Relaxed point defects in BaCaSrIn6O12 (P-6)

Each is one defect in a periodic cell, named by the atoms that it adds and removes. Nearby atoms may have rearranged, and its site needn't be the most stable one. Unless it was free, the lattice is the bulk crystal's, which may come from another functional.

One O vacancy (Ba3Ca3In18O35Sr3, charge +2), loosely relaxed in r2SCAN:
62
Lattice="0 0 9.8428 9.9605 0 0 4.9802 8.626 0" pbc="T T T"
O 5.379 1.059 -0.001
O 10.327 2.751 0.038
O 3.224 3.453 0.007
O 7.113 6.911 0.018
In 8.474 8.582 0
O 6.513 4.138 0.119
O 2.351 0.891 1.637
O 7.978 1.679 1.64
Sr 4.998 2.838 1.637
In 1.764 3.019 1.638
O 11.573 5.205 1.638
In 6.539 5.715 1.638
O 4.496 6.193 1.637
O 9.557 7.423 1.638
In 11.447 8.587 1.639
O 10.326 2.758 3.238
O 6.512 4.138 3.156
O 5.379 1.059 3.277
O 3.224 3.454 3.269
In 13.124 5.625 3.289
O 7.108 6.913 3.257
O 12.408 7.642 3.287
Ba 4.996 8.619 3.27
In 8.474 8.58 3.275
In 8.239 2.921 3.401
Ca 10.031 5.814 3.383
O 2.333 0.894 4.892
Sr 4.985 2.909 4.915
In 11.691 3.02 4.918
O 8.666 4.543 4.891
O 11.653 5.214 4.928
In 6.767 5.626 4.927
O 4.604 6.048 4.896
O 9.566 7.486 4.925
In 11.442 8.604 4.938
O 8.022 1.542 4.97
O 5.349 1.078 6.559
O 10.372 2.661 6.559
In 8.286 3.053 6.561
O 3.223 3.431 6.56
O 6.403 4.107 6.559
In 13.168 5.609 6.56
Ca 9.975 5.765 6.56
O 7.099 6.943 6.559
O 12.42 7.615 6.559
In 8.453 8.603 6.559
Ba 14.93 8.61 6.569
O 2.335 0.894 8.226
O 8.021 1.543 8.151
Sr 4.985 2.909 8.204
In 11.69 3.019 8.202
O 8.666 4.543 8.231
O 11.652 5.213 8.189
In 6.767 5.625 8.191
O 4.604 6.047 8.226
O 9.566 7.486 8.193
In 11.442 8.605 8.179
In 8.24 2.92 9.721
Ca 10.031 5.817 9.737
In 13.121 5.624 9.829
O 12.406 7.642 9.832
Ba 4.997 8.615 9.836

One O vacancy (Ba3Ca3In18O35Sr3, charge +1, atomic moments summing to 0.6 μB), loosely relaxed in r2SCAN:
62
Lattice="0 0 9.8428 9.9605 0 0 4.9802 8.626 0" pbc="T T T"
O 5.366 1.052 0
O 10.352 2.716 0.02
O 3.225 3.45 0.004
O 6.42 4.119 0.043
O 7.096 6.926 0.004
Ba 4.988 8.623 0.002
In 8.47 8.573 -0.001
O 2.359 0.892 1.638
O 7.993 1.607 1.639
Sr 4.993 2.846 1.638
In 1.755 3.02 1.638
O 11.605 5.21 1.638
In 6.662 5.648 1.639
O 4.558 6.157 1.638
O 9.567 7.434 1.639
In 11.451 8.586 1.638
O 6.417 4.12 3.234
Ba 0.008 0.002 3.273
O 5.366 1.051 3.277
O 10.352 2.727 3.256
In 8.249 2.992 3.328
O 3.224 3.451 3.27
In 13.148 5.622 3.281
O 7.091 6.929 3.272
O 12.415 7.634 3.288
In 8.47 8.571 3.277
Ca 10.013 5.786 3.355
O 2.351 0.896 4.905
O 8.006 1.584 4.932
Sr 4.979 2.89 4.918
In 11.693 3.019 4.918
O 8.661 4.558 4.909
O 11.653 5.214 4.925
In 6.747 5.621 4.924
O 4.588 6.084 4.911
O 9.578 7.48 4.923
In 11.452 8.614 4.929
Ba 9.955 0.001 6.556
O 5.355 1.07 6.56
O 10.371 2.66 6.559
In 8.276 3.055 6.56
O 3.217 3.44 6.56
O 6.383 4.109 6.559
In 13.158 5.621 6.56
Ca 9.973 5.761 6.559
O 7.086 6.944 6.559
O 12.425 7.636 6.56
In 8.462 8.585 6.56
O 2.349 0.894 8.213
O 8.007 1.583 8.187
Sr 4.981 2.892 8.201
In 11.692 3.017 8.201
O 8.662 4.557 8.21
O 11.653 5.212 8.194
In 6.749 5.62 8.194
O 4.588 6.084 8.21
O 9.578 7.48 8.195
In 11.451 8.616 8.189
In 8.251 2.99 9.792
In 13.147 5.621 9.838
Ca 10.013 5.792 9.764
O 12.413 7.633 9.831

One Ba vacancy (Ba2Ca3In18O36Sr3, charge -2), loosely relaxed in r2SCAN:
62
Lattice="0 0 9.8428 9.9605 0 0 4.9802 8.626 0" pbc="T T T"
Sr 4.984 2.876 1.64
In 11.712 3.036 1.62
O 8.686 4.57 1.615
O 11.628 5.243 1.613
In 6.735 5.599 1.622
O 9.574 7.449 1.613
In 11.441 8.625 1.62
O 2.561 1.004 1.653
O 7.812 1.72 1.653
O 4.569 5.912 1.652
Ba 0.001 0 2.116
O 10.352 2.605 3.244
O 7.037 6.995 3.245
O 12.497 7.666 3.245
O 5.384 1.028 3.254
In 8.243 3.057 3.292
O 3.179 3.453 3.254
O 6.381 4.15 3.254
In 13.159 5.613 3.291
Ca 9.964 5.751 3.28
In 8.487 8.589 3.291
In 6.549 0.011 4.916
O 2.708 1.064 4.915
O 7.69 1.814 4.916
Sr 4.983 2.877 4.917
In 1.717 2.953 4.917
O 8.648 4.617 4.917
O 11.605 5.187 4.916
In 6.68 5.671 4.916
O 4.549 5.756 4.916
O 9.634 7.457 4.916
In 8.244 3.055 6.541
In 13.159 5.613 6.542
In 8.485 8.59 6.541
O 5.383 1.028 6.578
O 10.351 2.6 6.587
O 3.179 3.453 6.578
O 6.383 4.15 6.579
Ca 9.963 5.753 6.552
O 7.038 6.995 6.587
O 12.497 7.665 6.587
Ba 4.981 8.624 7.725
O 2.562 1.005 8.18
O 7.812 1.72 8.181
Sr 4.983 2.879 8.191
In 11.712 3.036 8.211
O 8.686 4.569 8.218
O 11.627 5.242 8.217
In 6.735 5.599 8.21
O 4.569 5.91 8.18
O 9.574 7.449 8.217
In 11.44 8.625 8.21
O 5.345 1.035 9.837
O 10.374 2.478 9.837
In 8.277 3.001 9.839
O 3.205 3.481 9.838
O 6.395 4.116 9.837
In 13.189 5.669 9.837
Ca 9.963 5.752 9.837
O 6.918 7.037 9.838
O 12.596 7.749 9.837
In 8.421 8.589 9.838

One Sr vacancy (Ba3Ca3In18O36Sr2, charge -2), loosely relaxed in r2SCAN:
62
Lattice="0 0 9.8428 9.9605 0 0 4.9802 8.626 0" pbc="T T T"
Ba 0 0.001 0.016
O 10.385 2.68 0.02
In 8.261 3.049 0.019
In 13.148 5.631 0.017
Ca 9.959 5.751 0.015
O 7.089 6.918 0.02
O 12.409 7.656 0.021
In 8.47 8.574 0.018
In 6.423 0.148 1.639
O 2.274 0.828 1.637
O 8.107 1.556 1.639
In 1.894 2.991 1.639
O 8.645 4.564 1.638
O 11.648 5.207 1.637
In 6.62 5.491 1.639
O 4.558 6.242 1.638
O 9.589 7.487 1.638
Ba 9.959 0.001 3.264
O 5.357 1.008 3.331
O 10.385 2.68 3.256
In 8.261 3.051 3.258
O 3.172 3.483 3.331
O 6.41 4.136 3.33
In 13.148 5.63 3.258
Ca 9.959 5.752 3.262
O 7.089 6.919 3.256
O 12.407 7.655 3.257
In 8.47 8.575 3.257
Sr 4.979 2.878 4.779
O 2.347 0.884 4.918
O 8.02 1.593 4.919
In 11.689 3.04 4.913
O 8.686 4.552 4.937
O 11.636 5.249 4.937
In 6.747 5.611 4.912
O 4.57 6.151 4.919
O 9.558 7.457 4.937
In 11.444 8.605 4.913
Ba 9.96 0.002 6.558
O 5.361 1.068 6.56
O 10.374 2.655 6.559
In 8.25 3.051 6.559
O 3.222 3.448 6.56
O 6.356 4.111 6.56
In 13.153 5.621 6.559
Ca 9.959 5.752 6.559
O 7.072 6.941 6.558
O 12.435 7.659 6.56
In 8.476 8.583 6.559
O 2.345 0.883 8.2
O 8.02 1.593 8.201
In 11.689 3.04 8.206
O 8.686 4.551 8.181
O 11.637 5.25 8.181
In 6.748 5.611 8.206
O 4.571 6.15 8.2
O 9.557 7.457 8.181
In 11.443 8.604 8.207
Sr 4.979 2.876 8.341
O 5.357 1.008 9.789
O 3.172 3.483 9.789
O 6.411 4.137 9.789

One Sr vacancy (Ba3Ca3In18O36Sr2, charge -1, atomic moments summing to 0.9 μB), loosely relaxed in r2SCAN:
62
Lattice="0 0 9.8428 9.9605 0 0 4.9802 8.626 0" pbc="T T T"
Ba 9.958 0.001 0.04
O 10.391 2.689 0.016
In 8.267 3.047 0.018
In 13.152 5.642 0.019
Ca 9.96 5.754 0.019
O 7.091 6.913 0.021
O 12.4 7.658 0.018
In 8.465 8.572 0.019
In 6.428 0.142 1.638
O 2.28 0.835 1.638
O 8.103 1.561 1.638
In 1.882 2.988 1.64
O 8.638 4.558 1.638
O 11.657 5.201 1.634
In 6.624 5.503 1.643
O 4.56 6.234 1.639
O 9.589 7.493 1.639
O 5.357 1.012 3.331
O 10.387 2.691 3.26
In 8.262 3.045 3.259
O 3.172 3.482 3.332
O 6.409 4.135 3.329
In 13.148 5.639 3.256
Ca 9.959 5.752 3.258
O 7.095 6.912 3.259
O 12.401 7.656 3.257
Ba 4.983 8.625 3.253
In 8.465 8.572 3.258
Sr 4.981 2.877 4.796
O 2.351 0.888 4.916
O 8.017 1.594 4.917
In 11.684 3.03 4.92
O 8.678 4.551 4.935
O 11.641 5.238 4.93
In 6.742 5.617 4.917
O 4.571 6.142 4.914
O 9.566 7.463 4.933
In 11.452 8.604 4.917
Ba 9.959 0 6.546
O 5.368 1.066 6.558
O 10.367 2.667 6.563
In 8.241 3.047 6.562
O 3.217 3.444 6.559
O 6.355 4.117 6.56
In 13.161 5.616 6.557
Ca 9.961 5.751 6.559
O 7.08 6.943 6.557
O 12.43 7.646 6.56
In 8.477 8.588 6.558
O 2.345 0.885 8.203
O 8.018 1.595 8.205
In 11.687 3.031 8.198
O 8.674 4.553 8.191
O 11.644 5.239 8.187
In 6.742 5.621 8.2
O 4.57 6.147 8.203
O 9.561 7.463 8.186
In 11.449 8.605 8.202
Sr 4.983 2.874 8.316
O 5.354 1.012 9.789
O 3.176 3.48 9.787
O 6.406 4.137 9.789

One Ca vacancy (Ba3Ca2In18O36Sr3, charge -2), loosely relaxed in r2SCAN:
62
Lattice="0 0 9.8428 9.9605 0 0 4.9802 8.626 0" pbc="T T T"
O 2.385 0.891 1.622
O 7.992 1.622 1.622
Sr 4.982 2.878 1.617
In 11.698 3.019 1.628
In 6.73 5.613 1.627
O 4.561 6.109 1.623
In 11.457 8.621 1.628
O 8.594 4.517 1.73
O 11.714 5.181 1.729
O 9.577 7.555 1.729
Ca 9.962 5.753 3.139
O 5.395 1.098 3.294
O 10.374 2.634 3.276
In 8.243 3.046 3.277
O 3.232 3.402 3.294
O 6.316 4.125 3.294
In 13.162 5.614 3.277
O 7.058 6.95 3.276
O 12.452 7.665 3.276
Ba 4.981 8.625 3.271
In 8.478 8.592 3.277
O 2.349 0.89 4.914
O 8.011 1.592 4.916
Sr 4.981 2.877 4.915
In 11.686 3.033 4.915
O 8.648 4.547 4.915
O 11.661 5.214 4.914
In 6.747 5.616 4.916
O 4.576 6.14 4.915
O 9.576 7.492 4.915
In 11.451 8.603 4.915
O 5.395 1.098 6.535
O 3.233 3.402 6.535
O 6.315 4.123 6.535
Ba 0.004 -0.001 6.56
O 10.374 2.634 6.553
In 8.243 3.046 6.554
In 13.163 5.614 6.552
O 7.059 6.95 6.553
O 12.454 7.666 6.554
In 8.478 8.592 6.552
Ca 9.961 5.751 6.692
O 8.594 4.518 8.101
O 11.715 5.182 8.099
O 9.577 7.555 8.1
O 2.384 0.891 8.207
O 7.991 1.622 8.209
Sr 4.983 2.877 8.211
In 11.698 3.019 8.2
In 6.729 5.613 8.2
O 4.56 6.109 8.208
In 11.457 8.62 8.201
Ba 0.001 0 9.835
O 5.349 1.049 9.836
O 10.399 2.584 9.835
In 8.374 3.198 9.837
O 3.213 3.466 9.836
O 6.38 4.109 9.836
In 12.967 5.65 9.836
O 7 6.955 9.836
O 12.483 7.712 9.836
In 8.543 8.405 9.836

One Ca vacancy (Ba3Ca2In18O36Sr3, charge -1, atomic moments summing to 0.9 μB), relaxed in r2SCAN:
62
Lattice="0 0 9.8428 9.9605 0 0 4.9802 8.626 0" pbc="T T T"
O 2.385 0.886 1.624
O 7.99 1.625 1.627
Sr 4.981 2.872 1.615
In 1.737 2.998 1.626
In 6.719 5.622 1.626
O 4.55 6.092 1.629
In 11.458 8.62 1.629
O 8.6 4.519 1.732
O 11.697 5.18 1.726
O 9.578 7.554 1.732
Ca 9.957 5.767 3.177
Ba 0.008 0 3.276
O 5.393 1.097 3.297
O 10.378 2.639 3.274
In 8.256 3.027 3.288
O 3.227 3.423 3.287
O 6.344 4.12 3.281
In 13.158 5.623 3.286
O 7.064 6.944 3.272
O 12.45 7.662 3.276
In 8.475 8.596 3.28
O 2.355 0.898 4.916
O 8.015 1.589 4.92
Sr 4.982 2.882 4.914
In 11.685 3.033 4.914
O 8.653 4.544 4.913
O 11.661 5.219 4.914
In 6.755 5.621 4.915
O 4.579 6.125 4.909
O 9.573 7.494 4.916
In 11.451 8.606 4.917
O 5.387 1.096 6.536
In 8.251 3.038 6.546
O 3.228 3.423 6.544
O 6.336 4.127 6.54
In 13.166 5.627 6.541
In 8.473 8.594 6.548
Ba 0.003 0.005 6.565
O 10.376 2.643 6.555
O 7.06 6.948 6.553
O 12.448 7.663 6.556
Ca 9.958 5.759 6.655
O 8.599 4.522 8.103
O 11.706 5.173 8.094
O 9.574 7.55 8.099
O 2.385 0.886 8.205
O 7.988 1.628 8.201
Sr 4.986 2.877 8.216
In 1.736 2.997 8.204
In 6.723 5.624 8.2
O 4.552 6.095 8.202
In 11.458 8.623 8.201
Ba 9.958 0.004 9.831
O 5.354 1.043 9.835
O 10.39 2.594 9.837
In 8.363 3.176 9.833
O 3.2 3.473 9.836
O 6.393 4.12 9.839
In 12.978 5.651 9.834
O 7 6.954 9.837
O 12.477 7.701 9.836
In 8.543 8.407 9.84

One In vacancy (Ba3Ca3In17O36Sr3, charge -3), loosely relaxed in r2SCAN:
62
Lattice="0 0 9.8428 9.9605 0 0 4.9802 8.626 0" pbc="T T T"
Ba 9.62 0.65 0
O 2.43 0.942 1.626
Sr 5.106 2.878 1.598
In 1.822 3.038 1.638
In 6.729 5.64 1.607
O 11.693 5.216 1.654
O 4.548 6.162 1.709
O 9.562 7.474 1.653
In 11.44 8.555 1.651
O 8.034 1.379 1.879
O 8.64 4.701 1.866
In 8.292 3.059 3.201
Ba 14.883 8.547 3.247
O 5.339 1.055 3.285
O 10.419 2.595 3.253
O 3.273 3.415 3.282
O 6.341 4.112 3.303
In 13.159 5.58 3.286
Ca 10.008 5.793 3.284
O 7.039 6.964 3.297
O 12.319 7.544 3.337
In 8.453 8.571 3.265
In 6.461 0.03 4.918
O 2.382 0.89 4.917
O 7.968 1.633 4.918
Sr 5.017 2.869 4.918
In 1.734 2.967 4.918
O 8.694 4.542 4.918
O 11.669 5.13 4.918
In 6.779 5.587 4.918
O 4.574 6.104 4.918
O 9.555 7.49 4.918
O 6.341 4.112 6.534
In 13.159 5.58 6.549
O 7.039 6.964 6.538
O 12.317 7.544 6.5
O 5.34 1.055 6.552
O 10.419 2.593 6.582
In 8.293 3.059 6.634
O 3.273 3.415 6.554
Ca 10.007 5.793 6.552
Ba 14.882 8.545 6.591
In 8.454 8.572 6.57
O 8.034 1.379 7.957
O 8.64 4.7 7.97
O 4.547 6.161 8.127
O 2.43 0.942 8.209
Sr 5.104 2.88 8.239
In 1.822 3.038 8.198
O 11.693 5.215 8.18
In 6.728 5.639 8.228
O 9.561 7.474 8.182
In 11.44 8.555 8.186
O 5.371 1.022 9.84
O 10.474 2.983 9.839
O 3.316 3.488 9.84
O 6.188 4.315 9.84
Ca 9.813 5.239 9.839
In 13.214 5.68 9.839
O 6.97 7.045 9.839
O 12.45 7.666 9.84
In 8.467 8.513 9.84

One In vacancy (Ba3Ca3In17O36Sr3, charge -2, atomic moments summing to 0.8 μB), loosely relaxed in r2SCAN:
62
Lattice="0 0 9.8428 9.9605 0 0 4.9802 8.626 0" pbc="T T T"
O 2.437 0.941 1.634
Sr 5.088 2.833 1.648
In 1.843 3.036 1.643
O 9.551 7.46 1.649
O 11.692 5.217 1.655
In 6.737 5.708 1.671
O 4.571 6.081 1.683
In 11.431 8.542 1.655
O 8.596 4.677 1.818
O 7.995 1.4 1.874
O 10.407 2.626 3.24
In 8.275 3.048 3.212
O 5.342 1.04 3.296
O 3.27 3.411 3.282
O 6.336 4.118 3.294
In 13.164 5.574 3.289
Ca 9.999 5.776 3.287
O 7.041 6.985 3.33
O 12.339 7.538 3.324
In 8.459 8.574 3.279
Ba 14.883 8.575 3.259
In 6.477 0.006 4.919
O 2.379 0.902 4.918
O 7.972 1.619 4.918
Sr 5.009 2.864 4.918
In 1.72 2.969 4.918
O 8.677 4.543 4.92
O 11.662 5.131 4.917
In 6.766 5.581 4.918
O 4.574 6.103 4.918
O 9.569 7.473 4.918
O 5.341 1.041 6.54
O 6.335 4.118 6.542
In 13.163 5.576 6.545
O 7.041 6.984 6.506
O 12.337 7.538 6.513
O 10.406 2.628 6.594
In 8.275 3.048 6.623
O 3.27 3.412 6.552
Ca 9.998 5.773 6.551
In 8.459 8.573 6.557
Ba 14.881 8.577 6.589
O 7.992 1.401 7.961
O 8.593 4.674 8.024
O 2.438 0.941 8.2
Sr 5.085 2.834 8.187
In 1.843 3.036 8.191
O 11.692 5.216 8.179
In 6.735 5.708 8.165
O 4.57 6.084 8.152
O 9.551 7.46 8.187
In 11.43 8.543 8.182
Ba 9.598 0.724 9.83
O 5.371 1.025 9.84
O 10.534 3.011 9.838
O 3.387 3.51 9.839
O 6.268 4.296 9.838
Ca 9.842 5.31 9.841
In 13.183 5.689 9.839
O 6.98 7.011 9.84
O 12.448 7.667 9.84
In 8.456 8.516 9.839

One interstitial O atom (Ba3Ca3In18O37Sr3, charge -2), loosely relaxed in r2SCAN:
64
Lattice="0 0 9.8428 9.9605 0 0 4.9802 8.626 0" pbc="T T T"
O 10.354 2.68 0.001
In 8.234 3.159 0.006
O 12.285 7.587 0.009
In 8.224 8.596 0.146
O 6.271 8.086 1.181
In 6.402 0.041 1.636
O 7.959 1.614 1.576
In 11.689 3.042 1.645
In 6.712 5.857 1.559
Sr 4.944 2.959 1.65
O 8.619 4.552 1.67
O 11.594 5.201 1.651
O 4.512 5.828 1.657
O 9.571 7.501 1.715
O 2.994 1.354 1.772
Ba 5 8.581 3.12
In 8.238 3.044 3.249
O 12.435 7.662 3.248
O 5.449 1.102 3.329
O 10.368 2.622 3.272
O 6.363 4.114 3.306
In 13.093 5.644 3.302
Ca 9.875 5.774 3.27
In 8.51 8.621 3.316
O 3.188 3.526 3.382
O 7.251 6.874 3.381
In 6.516 0.007 4.922
O 2.4 0.912 4.95
O 8.007 1.615 4.906
Sr 4.962 2.888 4.919
In 11.674 3.035 4.923
O 8.681 4.509 4.926
In 6.734 5.554 4.903
O 4.568 6.131 4.929
O 9.635 7.503 4.93
O 11.611 5.247 4.956
Ba 5.099 8.558 6.362
O 5.359 1.098 6.526
In 8.257 3.015 6.538
O 6.339 4.11 6.54
Ca 9.931 5.739 6.542
O 7.124 6.902 6.525
O 10.378 2.576 6.562
O 3.204 3.464 6.572
In 13.134 5.65 6.571
O 12.522 7.722 6.582
In 8.506 8.561 6.586
O 8.7 4.47 8.108
In 6.745 5.571 8.149
O 9.647 7.465 8.059
In 6.405 0.006 8.188
O 2.343 0.875 8.192
O 7.77 1.73 8.215
Sr 4.99 2.848 8.212
In 11.678 3.024 8.196
O 11.637 5.23 8.164
O 4.589 6.148 8.199
Ba 9.633 0.118 9.471
O 7.722 6.556 9.664
O 5.27 1.015 9.821
O 3.188 3.484 9.77
O 6.324 4.149 9.804
In 13.117 5.617 9.84
Ca 9.912 5.857 9.806

One interstitial O atom (Ba3Ca3In18O37Sr3, charge -1, atomic moments summing to 0.9 μB), loosely relaxed in r2SCAN:
64
Lattice="0 0 9.8428 9.9605 0 0 4.9802 8.626 0" pbc="T T T"
In 8.373 8.599 0.038
O 1.553 0.065 1.346
In 6.417 0.008 1.635
O 7.96 1.594 1.599
Sr 4.969 2.907 1.63
In 11.676 3.043 1.62
O 11.606 5.211 1.632
In 6.738 5.655 1.621
O 4.564 6.093 1.603
O 8.652 4.518 1.65
O 9.556 7.488 1.676
O 3.082 1.382 1.763
Ba 14.888 8.568 3.225
O 5.423 1.066 3.319
O 10.384 2.622 3.259
In 8.26 3.025 3.257
O 3.212 3.534 3.329
O 6.364 4.11 3.27
In 13.12 5.641 3.269
Ca 9.922 5.753 3.269
O 7.158 6.877 3.327
O 12.395 7.631 3.256
In 8.485 8.566 3.298
O 2.382 0.897 4.918
O 8.008 1.597 4.906
Sr 4.963 2.872 4.9
In 11.69 3.032 4.902
O 8.658 4.519 4.913
O 11.61 5.233 4.93
In 6.727 5.572 4.911
O 4.565 6.112 4.917
O 9.594 7.477 4.929
In 11.468 8.617 4.915
Ba 5.035 8.606 6.437
O 5.358 1.073 6.534
O 10.375 2.619 6.536
In 8.261 3.019 6.54
O 6.346 4.089 6.539
Ca 9.928 5.739 6.549
O 7.084 6.912 6.542
O 3.202 3.453 6.551
In 13.122 5.632 6.55
O 12.472 7.681 6.562
In 8.478 8.561 6.563
O 8.662 4.495 8.141
O 9.579 7.487 8.135
O 2.359 0.896 8.178
O 7.934 1.616 8.189
Sr 4.958 2.855 8.197
In 11.668 3.027 8.187
O 11.609 5.223 8.162
In 6.72 5.562 8.164
O 4.565 6.111 8.192
In 11.404 8.617 8.181
Ba 14.676 8.623 9.638
O 5.333 1.042 9.806
O 10.361 2.647 9.828
In 8.251 3.071 9.829
O 3.193 3.491 9.783
O 6.344 4.094 9.817
In 13.086 5.619 9.826
Ca 9.834 5.829 9.816
O 7.453 6.672 9.757
O 12.29 7.59 9.838

One interstitial Ba atom (Ba4Ca3In18O36Sr3, charge +2), loosely relaxed in r2SCAN:
64
Lattice="0 0 9.8428 9.9605 0 0 4.9802 8.626 0" pbc="T T T"
O 10.434 2.422 0.007
In 8.337 3.099 0.001
O 6.404 4.151 0.004
O 3.039 1.214 1.613
O 8.065 1.47 1.617
Sr 4.99 2.837 1.61
In 1.794 3.106 1.611
O 8.732 4.543 1.603
O 11.678 5.202 1.618
In 6.761 5.582 1.599
O 4.556 6.187 1.598
O 9.549 7.459 1.618
In 11.39 8.607 1.627
Ba 1.005 0.077 1.709
O 10.424 2.445 3.217
In 8.318 3.098 3.21
O 6.399 4.159 3.203
O 7.097 6.996 3.232
O 5.426 1.07 3.296
O 3.239 3.463 3.282
In 3.237 5.585 3.253
Ca 10.062 5.785 3.26
O 12.166 7.498 3.291
In 8.608 8.567 3.333
Ba 9.194 0.036 4.043
O 8.718 4.53 4.84
O 2.426 0.85 4.912
O 7.69 1.809 4.87
Sr 5.049 2.949 4.891
In 1.767 2.987 4.896
O 11.67 5.19 4.922
In 6.793 5.601 4.858
O 4.613 6.095 4.909
O 9.611 7.432 4.929
In 6.364 0.01 4.959
O 5.36 1.108 6.523
O 10.36 2.536 6.521
In 8.267 3.057 6.538
O 3.231 3.435 6.524
O 6.407 4.176 6.547
In 13.152 5.641 6.53
Ca 9.927 5.672 6.531
O 7.362 6.796 6.538
O 12.656 7.823 6.519
In 8.592 8.568 6.516
Ba 5.614 8.5 6.721
In 6.37 0.009 8.084
O 2.55 0.93 8.142
O 11.666 5.177 8.131
O 9.602 7.442 8.125
O 7.76 1.757 8.197
Sr 5.025 2.924 8.171
In 1.757 2.994 8.166
O 8.726 4.534 8.229
In 6.79 5.593 8.217
O 4.593 6.11 8.175
Ba 14.081 8.604 9.319
In 8.6 8.574 9.745
O 5.447 1.064 9.775
O 3.236 3.453 9.787
In 3.223 5.556 9.809
Ca 10.078 5.81 9.805
O 7.016 7.065 9.821
O 12.05 7.426 9.781

One interstitial Sr atom (Ba3Ca3In18O36Sr4, charge +2), loosely relaxed in r2SCAN:
64
Lattice="0 0 9.8428 9.9605 0 0 4.9802 8.626 0" pbc="T T T"
O 10.296 2.479 0.047
O 3.161 3.446 0.043
In 13.1 5.667 0.029
In 8.542 8.621 0.001
O 12.662 7.846 0.062
O 2.255 0.76 1.642
Sr 9.322 0.941 1.636
O 7.431 2.007 1.642
Sr 5.028 2.903 1.643
In 1.753 3.03 1.645
O 8.72 4.498 1.642
O 11.65 5.279 1.643
In 6.811 5.535 1.642
O 4.693 6.24 1.64
O 9.614 7.51 1.642
In 11.388 8.62 1.643
O 10.295 2.472 3.24
O 3.163 3.446 3.245
O 12.663 7.847 3.225
O 5.367 1.076 3.3
O 6.331 4.173 3.332
In 13.102 5.669 3.256
Ca 9.872 5.81 3.291
O 7.453 6.733 3.313
In 8.544 8.621 3.285
In 8.204 3.145 3.379
Ba 5.443 8.035 3.715
In 6.503 0.029 4.92
O 2.414 0.921 4.913
Sr 4.918 2.888 4.927
In 11.676 3.041 4.889
O 11.65 5.251 4.861
O 4.578 5.936 4.901
O 9.63 7.507 4.948
O 7.959 1.68 4.961
O 8.695 4.576 4.968
In 6.773 5.533 5
Ba 9.728 0.379 6.563
O 5.379 1.088 6.566
O 10.372 2.824 6.563
In 8.239 3.123 6.565
O 3.158 3.463 6.564
O 6.349 4.097 6.565
In 13.164 5.623 6.564
Ca 10.064 5.767 6.563
O 6.896 7.041 6.566
O 12.457 7.648 6.566
In 8.488 8.574 6.565
In 6.775 5.531 8.128
In 6.503 0.031 8.209
O 2.414 0.924 8.215
O 7.97 1.675 8.17
Sr 4.913 2.892 8.201
In 11.673 3.04 8.242
O 8.696 4.577 8.16
O 4.577 5.923 8.228
O 9.629 7.507 8.179
O 11.649 5.25 8.265
Ba 5.437 8.036 9.379
In 8.204 3.148 9.747
O 5.365 1.077 9.828
O 6.332 4.171 9.796
Ca 9.872 5.812 9.836
O 7.447 6.735 9.815

One interstitial Ca atom (Ba3Ca4In18O36Sr3, charge +2), loosely relaxed in r2SCAN:
64
Lattice="0 0 9.8428 9.9605 0 0 4.9802 8.626 0" pbc="T T T"
O 10.347 2.618 0.04
O 3.224 3.434 0.023
In 13.089 5.62 0.008
O 12.553 7.727 0.019
O 2.158 0.81 1.643
Ca 9.679 1.387 1.642
O 7.613 1.877 1.642
Sr 5.097 2.865 1.642
In 1.878 3.116 1.642
O 8.692 4.493 1.643
O 11.644 5.269 1.642
In 6.798 5.541 1.643
O 4.64 6.165 1.643
O 9.589 7.527 1.642
In 11.448 8.603 1.642
O 10.347 2.62 3.244
O 5.366 1.06 3.297
O 3.223 3.436 3.261
O 6.331 4.161 3.325
In 13.091 5.622 3.276
Ca 9.866 5.806 3.291
O 7.35 6.782 3.301
O 12.557 7.729 3.263
In 8.507 8.609 3.287
In 8.185 3.134 3.393
Ba 5.226 8.029 3.587
In 6.49 0.001 4.927
O 2.36 0.904 4.906
O 7.994 1.641 4.945
Sr 4.953 2.883 4.935
In 11.7 3.031 4.915
O 11.649 5.222 4.882
O 4.58 5.967 4.901
O 9.601 7.492 4.948
O 8.677 4.576 4.963
In 6.766 5.569 4.989
Ba 9.855 0.327 6.555
O 5.376 1.069 6.564
O 10.374 2.809 6.564
In 8.247 3.092 6.564
O 3.191 3.453 6.564
O 6.364 4.104 6.565
In 13.163 5.623 6.563
Ca 10.04 5.739 6.563
O 6.92 7.031 6.564
O 12.483 7.653 6.564
In 8.476 8.565 6.563
In 6.767 5.569 8.141
In 6.489 0.003 8.198
O 2.356 0.903 8.219
O 8.001 1.638 8.182
Sr 4.953 2.884 8.193
In 11.699 3.031 8.215
O 8.677 4.576 8.165
O 11.648 5.223 8.244
O 4.581 5.965 8.228
O 9.599 7.492 8.178
Ba 5.22 8.032 9.542
In 8.187 3.132 9.735
O 5.365 1.061 9.829
O 6.333 4.159 9.803
Ca 9.866 5.808 9.837
O 7.347 6.784 9.828
In 8.505 8.611 9.839
